Relaxed surfaces of AlP (Pbca)

Miller indices refer to the conventional cell with roughly a = 15.4 Å, b = 6.7 Å, c = 6.4 Å. A slab's termination, or an adsorbate's site, needn't be the most stable one. Unless it was free, the lattice is the bulk crystal's, which may come from another functional.

A (100) slab (16 Al and 16 P atoms), relaxed in r2SCAN+rVV10:
32
Lattice="6.3962 0 0 0 6.7099 0 0 0 27.3647" pbc="T T F"
P 5.038 0.473 6.763
P 1.84 2.882 6.763
Al 0.822 0.911 7.353
Al 4.021 2.444 7.353
Al 1.091 3.892 8.757
P 5.08 3.924 8.832
P 1.882 6.141 8.832
Al 4.289 6.173 8.757
P 5.085 0.556 10.737
P 1.887 2.799 10.737
Al 1.075 0.57 10.777
Al 4.273 2.785 10.777
Al 1.067 3.936 12.636
Al 4.265 6.129 12.636
P 5.079 3.925 12.667
P 1.881 6.14 12.667
Al 2.131 0.581 14.729
P 4.516 0.57 14.697
P 1.317 2.785 14.697
Al 5.329 2.774 14.729
Al 2.123 3.925 16.588
P 4.509 3.91 16.628
Al 5.321 6.14 16.588
P 1.311 6.154 16.628
P 4.515 0.569 18.532
P 1.316 2.786 18.532
Al 2.107 0.537 18.608
Al 5.305 2.818 18.608
Al 2.376 4.266 20.012
Al 5.574 5.799 20.012
P 4.557 3.827 20.602
P 1.358 6.237 20.602

A (100) slab (16 Al and 16 P atoms), relaxed in r2SCAN+rVV10:
32
Lattice="6.3962 0 0 0 6.7099 0 0 0 27.506" pbc="T T F"
P 5.086 0.483 6.822
P 1.888 2.872 6.822
Al 0.847 0.934 7.456
Al 4.045 2.421 7.456
Al 1.112 3.908 8.772
Al 4.31 6.156 8.772
P 5.11 3.942 8.858
P 1.912 6.123 8.858
Al 2.183 0.575 10.926
P 4.562 0.57 10.876
P 1.364 2.785 10.876
Al 5.381 2.78 10.926
Al 2.16 3.921 12.783
P 4.539 3.925 12.808
P 1.34 6.14 12.808
Al 5.358 6.144 12.783
Al 2.16 0.566 14.723
P 4.539 0.57 14.698
P 1.34 2.785 14.698
Al 5.358 2.789 14.723
Al 2.183 3.93 16.58
P 4.562 3.924 16.63
P 1.364 6.14 16.63
Al 5.381 6.135 16.58
P 5.11 0.587 18.648
P 1.912 2.768 18.648
Al 1.112 0.553 18.734
Al 4.31 2.802 18.734
Al 0.847 4.288 20.05
Al 4.045 5.776 20.05
P 5.086 3.838 20.684
P 1.888 6.227 20.684

A (410) slab (64 Al and 64 P atoms), relaxed in r2SCAN+rVV10:
128
Lattice="6.3962 0 0 0 30.9909 0 0 0 25.1893" pbc="T T F"
P 4.595 1.909 6.829
P 4.578 5.815 6.817
P 4.603 9.681 6.834
P 4.6 13.526 6.809
P 4.999 17.404 6.829
P 5.016 21.31 6.817
P 4.992 25.176 6.834
P 4.994 29.021 6.809
Al 2.44 2.041 7.436
Al 0.758 17.536 7.436
Al 2.454 5.845 7.533
Al 2.462 9.69 7.522
Al 2.463 13.527 7.487
Al 0.744 21.34 7.533
Al 0.736 25.185 7.522
Al 0.735 29.023 7.487
P 1.242 3.923 8.012
Al 5.2 3.864 7.969
Al 5.226 7.738 8.011
Al 5.227 11.611 8.031
P 1.956 19.418 8.012
Al 4.394 19.36 7.969
Al 4.368 23.234 8.011
Al 4.367 27.106 8.031
P 1.264 7.766 8.103
P 1.278 11.616 8.124
Al 5.224 15.396 8.085
P 1.934 23.261 8.103
P 1.92 27.112 8.124
Al 4.371 30.891 8.085
P 1.271 15.397 8.193
P 1.928 30.892 8.193
Al 2.127 7.808 10.346
P 4.513 7.782 10.289
P 4.502 11.639 10.329
Al 1.071 23.304 10.346
P 5.082 23.277 10.289
P 5.092 27.135 10.329
Al 1.076 0.004 10.413
P 5.053 3.849 10.377
Al 1.018 3.864 10.413
Al 2.125 11.65 10.388
Al 2.122 15.5 10.413
P 4.495 15.487 10.359
P 4.542 19.344 10.377
Al 2.181 19.359 10.413
Al 1.073 27.145 10.388
P 5.099 30.982 10.359
P 1.302 9.711 11.433
Al 5.31 9.694 11.389
P 1.896 25.206 11.433
Al 4.284 25.19 11.389
P 1.899 1.942 11.479
Al 4.285 1.913 11.47
P 1.881 5.762 11.503
Al 4.273 5.758 11.493
P 1.288 13.562 11.488
Al 5.302 13.553 11.458
P 1.299 17.438 11.479
Al 5.309 17.409 11.47
P 1.317 21.258 11.503
Al 5.322 21.254 11.493
Al 4.293 29.049 11.458
P 1.91 29.057 11.488
P 5.098 1.931 13.71
Al 1.087 1.96 13.72
Al 1.094 5.816 13.732
P 5.108 5.807 13.701
Al 2.124 13.61 13.696
P 4.515 13.607 13.686
P 4.497 17.427 13.71
Al 2.111 17.455 13.72
Al 2.104 21.311 13.732
P 4.486 21.303 13.701
Al 1.074 29.106 13.696
P 5.079 29.102 13.686
Al 1.086 9.674 13.8
P 5.094 9.658 13.757
Al 2.112 25.17 13.8
P 4.501 25.153 13.757
P 1.855 0.024 14.813
Al 4.216 0.01 14.776
P 1.901 3.882 14.83
Al 4.274 3.869 14.776
Al 4.272 7.719 14.801
Al 4.269 11.56 14.843
P 1.344 15.52 14.813
Al 5.379 15.505 14.776
P 1.297 19.377 14.83
Al 5.32 19.364 14.776
Al 5.323 23.214 14.801
Al 5.325 27.056 14.843
P 1.894 7.73 14.86
P 1.884 11.587 14.9
P 1.304 23.225 14.86
P 1.315 27.082 14.9
P 5.126 3.972 16.996
P 4.469 19.467 16.996
Al 1.172 3.973 17.104
P 5.119 7.752 17.066
P 5.132 11.603 17.086
Al 2.026 19.468 17.104
P 4.476 23.248 17.066
P 4.462 27.098 17.086
Al 2.002 0.009 17.22
Al 1.169 7.758 17.158
Al 1.17 11.63 17.178
P 5.155 15.446 17.178
Al 1.196 15.504 17.22
Al 2.029 23.253 17.158
Al 2.028 27.126 17.178
P 4.44 30.941 17.178
Al 3.933 5.842 17.702
Al 3.935 9.679 17.667
Al 3.943 13.524 17.657
Al 5.661 21.337 17.702
Al 5.66 25.175 17.667
Al 5.652 29.02 17.657
Al 5.638 1.832 17.753
Al 3.956 17.328 17.753
P 1.397 1.964 18.36
P 1.796 5.843 18.381
P 1.794 9.688 18.355
P 1.818 13.554 18.372
P 1.801 17.46 18.36
P 1.402 21.338 18.381
P 1.404 25.183 18.355
P 1.38 29.05 18.372

A (210) slab (48 Al and 48 P atoms), relaxed in r2SCAN+rVV10 with the first 32 atoms held:
96
Lattice="6.3962 0 0 0 20.4978 0 0 0 28.2325" pbc="T T F"
Al 1.079 1.83 12.038
P 5.098 1.822 12.032
Al 2.119 12.079 12.038
P 4.496 12.071 12.032
P 1.298 9.89 12.428
Al 5.318 9.882 12.422
P 1.9 20.139 12.428
Al 4.277 20.131 12.422
Al 1.071 5.458 13.346
P 5.084 5.454 13.332
Al 2.127 15.707 13.346
P 4.51 15.703 13.332
P 1.9 3.28 13.715
Al 4.277 3.275 13.706
P 1.298 13.529 13.715
Al 5.318 13.524 13.706
Al 2.127 9.214 14.532
P 4.51 9.2 14.526
P 5.084 19.449 14.526
Al 1.071 19.463 14.532
P 1.886 6.905 15.006
Al 4.269 6.891 15
Al 5.325 17.14 15
P 1.312 17.154 15.006
Al 1.079 2.581 15.826
P 5.098 2.576 15.817
Al 2.119 12.83 15.826
P 4.496 12.825 15.817
P 1.886 0.402 16.2
Al 4.269 0.398 16.186
Al 5.325 10.647 16.186
P 1.312 10.651 16.2
P 4.538 7.764 6.805
P 5.057 18.013 6.805
P 1.321 5.378 7.226
P 1.877 15.627 7.226
Al 2.375 7.405 7.469
Al 0.823 17.654 7.469
Al 5.548 5.934 7.74
Al 4.047 16.183 7.74
P 5.025 1.153 8.012
P 4.569 11.402 8.012
P 1.267 9.135 8.62
Al 5.22 9.204 8.554
P 1.931 19.384 8.62
Al 4.374 19.453 8.554
Al 0.775 0.911 8.664
Al 2.423 11.16 8.664
Al 2.065 4.811 9.377
Al 1.133 15.06 9.377
P 4.469 4.778 9.459
P 5.126 15.027 9.459
Al 4.336 2.411 9.854
P 1.923 2.488 9.92
P 1.276 12.737 9.92
Al 5.259 12.66 9.854
P 4.492 8.448 10.726
P 5.102 18.697 10.726
Al 2.107 8.415 10.771
Al 1.091 18.664 10.771
P 1.289 6.23 11.112
Al 5.289 6.254 11.118
P 1.909 16.479 11.112
Al 4.306 16.503 11.118
Al 1.094 6.225 17.105
P 5.106 6.234 17.103
Al 2.104 16.474 17.105
P 4.488 16.483 17.103
P 1.904 4.026 17.522
Al 4.284 4.045 17.475
P 1.294 14.275 17.522
Al 5.311 14.294 17.475
P 5.125 9.807 18.406
P 4.47 20.056 18.406
Al 1.127 9.948 18.491
Al 2.071 20.197 18.491
P 1.909 7.707 18.787
P 1.289 17.956 18.787
Al 4.304 7.631 18.857
Al 5.291 17.88 18.857
Al 5.608 1.133 19.623
P 5.131 3.404 19.607
Al 3.987 11.382 19.623
P 4.464 13.653 19.607
Al 1.179 3.331 19.695
Al 2.019 13.58 19.695
P 1.372 1.036 20.266
P 1.826 11.285 20.266
Al 0.847 6.518 20.509
Al 2.351 16.767 20.509
Al 4.014 5.054 20.842
Al 5.58 15.303 20.842
P 5.067 7.079 21.015
P 4.528 17.327 21.015
P 1.854 4.708 21.49
P 1.344 14.957 21.49

A (310) slab (48 Al and 48 P atoms), relaxed in r2SCAN+rVV10 with the first 38 atoms held:
96
Lattice="6.3962 0 0 0 25.4023 0 0 0 26.4736" pbc="T T F"
Al 2.127 9.284 11.066
P 4.51 9.277 11.053
P 1.298 3.4 11.328
Al 5.318 3.391 11.324
Al 1.071 13.201 11.478
P 5.084 13.186 11.475
P 1.298 7.223 11.862
Al 5.318 7.216 11.855
Al 1.079 17.002 12.024
P 5.098 16.996 12.017
P 1.312 11.033 12.404
Al 5.325 11.018 12.401
Al 1.079 20.828 12.555
P 5.098 20.818 12.551
P 1.886 14.941 12.826
Al 4.269 14.935 12.813
Al 1.071 24.644 13.113
P 5.084 24.637 13.099
P 1.9 18.76 13.375
Al 4.277 18.751 13.37
P 4.51 3.143 13.521
Al 2.127 3.158 13.524
P 1.9 22.582 13.909
Al 4.277 22.576 13.901
Al 2.119 6.96 14.071
P 4.496 6.953 14.063
Al 4.269 0.975 14.447
P 1.886 0.99 14.45
Al 2.119 10.785 14.602
P 4.496 10.776 14.597
P 1.312 4.899 14.873
Al 5.325 4.892 14.859
P 4.51 14.594 15.145
Al 2.127 14.601 15.159
P 1.298 8.717 15.421
Al 5.318 8.708 15.416
Al 1.071 18.518 15.571
P 5.084 18.503 15.568
P 4.546 4.014 6.739
P 4.993 7.861 7.244
Al 2.382 3.805 7.428
P 1.333 1.785 7.667
P 5.009 11.696 7.763
Al 0.758 7.888 7.859
Al 5.551 2.426 8.052
Al 5.215 5.72 8.23
P 1.266 5.67 8.308
P 4.988 15.517 8.284
Al 0.74 11.631 8.46
Al 4.39 9.621 8.67
P 1.952 9.669 8.695
P 4.989 19.328 8.769
Al 0.738 15.437 8.943
Al 4.375 13.44 9.209
P 1.939 13.458 9.263
P 4.577 23.166 9.268
Al 0.737 19.24 9.413
Al 4.374 17.268 9.734
P 1.926 17.265 9.782
Al 2.093 1.67 9.894
Al 2.414 23.236 9.891
P 4.49 1.599 9.978
P 1.923 21.007 10.346
Al 4.364 21.017 10.276
Al 2.115 5.465 10.523
P 4.493 5.457 10.493
Al 5.271 24.859 10.708
P 1.272 25.024 10.764
Al 5.32 12.531 15.933
P 1.307 12.531 15.971
P 5.11 22.291 16.146
Al 1.16 22.276 16.192
P 1.26 16.338 16.5
Al 3.938 20.296 16.49
Al 5.248 16.336 16.569
Al 1.17 0.721 16.715
P 5.131 0.71 16.664
Al 3.932 24.127 16.977
P 1.774 20.183 17.095
P 5.144 4.506 17.23
Al 1.188 4.555 17.255
Al 3.935 2.54 17.466
P 4.464 8.51 17.621
P 1.784 24.038 17.631
Al 2.019 8.49 17.686
Al 3.946 6.286 18.065
P 1.804 2.473 18.156
Al 2.029 12.203 18.247
P 4.474 12.255 18.182
Al 2.353 15.577 18.422
Al 5.651 10.277 18.561
P 1.785 6.333 18.661
P 4.526 16.215 18.796
Al 5.581 14.179 18.967
P 1.397 10.159 19.216
P 1.347 13.96 19.688

A (210) slab (48 Al and 48 P atoms), relaxed in r2SCAN+rVV10:
96
Lattice="6.3962 0 0 0 20.4978 0 0 0 29.532" pbc="T T F"
P 5.061 1.919 6.801
P 1.879 20.028 7.224
Al 0.824 1.557 7.47
Al 4.044 0.096 7.735
P 5.018 5.542 8.003
P 4.517 15.796 8.048
P 1.323 13.425 8.51
P 1.939 3.283 8.625
Al 4.382 3.351 8.559
Al 0.755 5.292 8.657
Al 2.342 15.467 8.705
Al 5.54 13.975 9.006
P 4.568 9.191 9.251
Al 1.144 19.457 9.377
P 5.135 19.452 9.457
Al 4.379 6.884 9.817
P 1.941 6.835 9.931
Al 2.414 9.112 9.905
P 1.265 17.14 9.926
Al 5.247 17.103 9.857
P 5.119 2.587 10.726
P 4.48 12.794 10.734
Al 2.084 12.87 10.669
Al 1.107 2.562 10.777
Al 5.27 10.552 11.003
P 1.918 0.375 11.113
Al 4.312 0.401 11.139
P 1.271 10.691 11.116
P 5.112 6.229 11.995
P 4.473 16.46 12.016
Al 1.089 6.208 12.064
Al 2.087 16.474 12.054
P 1.93 4.022 12.437
Al 4.313 4.036 12.407
P 1.286 14.27 12.429
Al 5.296 14.261 12.433
Al 1.042 9.864 13.343
P 5.067 9.861 13.291
Al 2.119 20.097 13.345
P 4.502 20.086 13.351
P 1.913 7.691 13.706
Al 4.298 7.674 13.683
P 1.282 17.921 13.732
Al 5.301 17.899 13.704
Al 1.077 3.35 14.532
P 5.093 3.351 14.523
Al 2.121 13.615 14.54
P 4.506 13.591 14.538
P 1.304 1.042 15.009
Al 5.319 1.043 15
P 1.89 11.3 14.994
Al 4.275 11.276 14.992
Al 1.095 6.992 15.828
P 5.114 6.969 15.8
Al 2.098 17.217 15.849
P 4.483 17.199 15.826
P 1.894 4.805 16.181
Al 4.278 4.794 16.187
P 1.329 15.03 16.241
Al 5.354 15.027 16.189
Al 2.083 0.357 17.125
P 4.467 0.371 17.094
Al 1.1 10.63 17.099
P 5.11 10.621 17.103
P 1.923 8.431 17.516
Al 4.309 8.417 17.478
P 1.284 18.662 17.537
Al 5.307 18.683 17.468
Al 2.084 3.992 18.393
P 4.478 4.017 18.419
P 5.126 14.2 18.416
Al 1.127 14.339 18.529
P 1.277 1.806 18.806
Al 5.289 1.831 18.755
P 1.916 12.097 18.798
Al 4.313 12.021 18.863
P 5.131 7.751 19.606
Al 3.982 15.779 19.627
P 4.456 18.056 19.601
Al 1.149 7.788 19.675
Al 2.018 18.007 19.715
P 1.262 5.439 20.075
Al 5.252 5.434 20.155
P 1.828 15.7 20.281
Al 0.857 10.916 20.526
Al 4.054 9.424 20.827
P 4.458 1.11 20.907
Al 5.641 19.599 20.875
Al 2.014 1.042 20.973
P 5.074 11.466 21.022
P 1.88 9.095 21.483
P 1.378 19.349 21.528
Al 2.352 4.297 21.797
Al 5.572 2.836 22.062
P 4.518 4.863 22.308
P 1.336 2.474 22.731

A (100) slab (32 Al and 32 P atoms), relaxed in r2SCAN+rVV10 with the first 32 atoms held:
64
Lattice="6.3962 0 0 0 6.7099 0 0 0 42.8589" pbc="T T F"
Al 2.127 0.583 14.714
P 4.51 0.57 14.707
P 1.312 2.785 14.707
Al 5.325 2.771 14.714
Al 2.119 3.929 16.6
P 4.496 3.919 16.602
P 1.298 6.146 16.602
Al 5.318 6.136 16.6
Al 2.119 0.574 18.512
P 4.496 0.564 18.51
P 1.298 2.791 18.51
Al 5.318 2.781 18.512
Al 2.127 3.938 20.398
P 4.51 3.925 20.405
P 1.312 6.14 20.405
Al 5.325 6.126 20.398
Al 1.071 0.583 22.461
P 5.084 0.57 22.454
P 1.886 2.785 22.454
Al 4.269 2.771 22.461
Al 1.079 3.929 24.347
P 5.098 3.919 24.349
P 1.9 6.146 24.349
Al 4.277 6.136 24.347
Al 1.079 0.574 26.259
P 5.098 0.564 26.257
P 1.9 2.791 26.257
Al 4.277 2.781 26.259
Al 1.071 3.938 28.145
Al 4.269 6.126 28.145
P 5.084 3.925 28.152
P 1.886 6.14 28.152
P 5.04 0.473 6.764
P 1.842 2.882 6.764
Al 0.826 0.91 7.351
Al 4.024 2.445 7.351
Al 1.093 3.89 8.758
P 5.082 3.925 8.829
P 1.884 6.14 8.829
Al 4.291 6.175 8.758
P 5.087 0.557 10.738
P 1.889 2.798 10.738
Al 1.077 0.569 10.773
Al 4.275 2.786 10.773
Al 1.07 3.931 12.641
Al 4.268 6.134 12.641
P 5.081 3.929 12.66
P 1.883 6.136 12.66
Al 2.128 0.576 30.218
P 4.513 0.574 30.198
P 1.315 2.781 30.198
Al 5.326 2.779 30.218
Al 2.122 3.924 32.086
P 4.507 3.912 32.12
Al 5.32 6.141 32.086
P 1.309 6.153 32.12
P 4.512 0.57 34.03
P 1.314 2.785 34.03
Al 2.105 0.535 34.101
Al 5.303 2.82 34.101
Al 2.373 4.265 35.508
Al 5.571 5.8 35.508
P 4.554 3.828 36.095
P 1.356 6.237 36.095
